Relaxed crystal structures

Mg3Ag (P63/mmc), relaxed in r2SCAN:
{"group": "P6_3/mmc", "cell": {"a": 4.748, "c": 8.553}, "sites": [["Ag", "2c", "1/3", "2/3", 0.25], ["Mg", "2b", 0, 0, 0.25], ["Mg", "4f", "1/3", "2/3", 0.5772]]}

Mg7Ag (Fm-3m), relaxed in r2SCAN:
{"group": "Fm-3m", "cell": {"a": 8.802}, "sites": [["Ag", "4a", 0, 0, 0], ["Mg", "4b", 0.5, 0.5, 0.5], ["Mg", "24d", 0, 0.25, 0.25]]}

Mg7Ag (P4/mmm), relaxed in r2SCAN:
{"group": "P4/mmm", "cell": {"a": 3.313, "c": 15.663}, "sites": [["Ag", "1a", 0, 0, 0], ["Mg", "2h", 0.5, 0.5, 0.1028], ["Mg", "2g", 0, 0, 0.2359], ["Mg", "2h", 0.5, 0.5, 0.3677], ["Mg", "1b", 0, 0, 0.5]]}

Mg3Ag (P63/mmc), relaxed in r2SCAN:
{"group": "P6_3/mmc", "cell": {"a": 6.133, "c": 4.864}, "sites": [["Ag", "2c", "1/3", "2/3", 0.25], ["Mg", "6h", 0.8287, 0.6574, 0.25]]}

Mg3Ag (Pm-3m), relaxed in r2SCAN:
{"group": "Pm-3m", "cell": {"a": 4.294}, "sites": [["Ag", "1a", 0, 0, 0], ["Mg", "3c", 0, 0.5, 0.5]]}

Mg7Ag (P-6m2), relaxed in r2SCAN:
{"group": "P-6m2", "cell": {"a": 6.228, "c": 5.03}, "sites": [["Ag", "1a", 0, 0, 0], ["Mg", "3j", 0.5006, 0.4994, 0], ["Mg", "3k", 0.1632, 0.8368, 0.5], ["Mg", "1f", "2/3", "1/3", 0.5]]}

Mg3Ag (Fm-3m), relaxed in r2SCAN:
{"group": "Fm-3m", "cell": {"a": 6.792}, "sites": [["Ag", "4a", 0, 0, 0], ["Mg", "4b", 0.5, 0.5, 0.5], ["Mg", "8c", 0.25, 0.25, 0.25]]}

Mg3Ag (Pm-3n), relaxed in r2SCAN:
{"group": "Pm-3n", "cell": {"a": 5.443}, "sites": [["Ag", "2a", 0, 0, 0], ["Mg", "6c", 0.25, 0, 0.5]]}

Mg2Ag (I4/mcm), relaxed in r2SCAN:
{"group": "I4/mcm", "cell": {"a": 6.624, "c": 5.593}, "sites": [["Ag", "4a", 0, 0, 0.25], ["Mg", "8h", 0.1668, 0.6668, 0]]}

Mg5Ag (P-62m), relaxed in r2SCAN:
{"group": "P-62m", "cell": {"a": 5.379, "c": 4.933}, "sites": [["Ag", "1a", 0, 0, 0], ["Mg", "2c", "1/3", "2/3", 0], ["Mg", "3g", 0.3214, 0, 0.5]]}

Mg2Ag (I4/mmm), relaxed in r2SCAN:
{"group": "I4/mmm", "cell": {"a": 3.376, "c": 10.181}, "sites": [["Ag", "2a", 0, 0, 0], ["Mg", "4e", 0, 0, 0.3474]]}
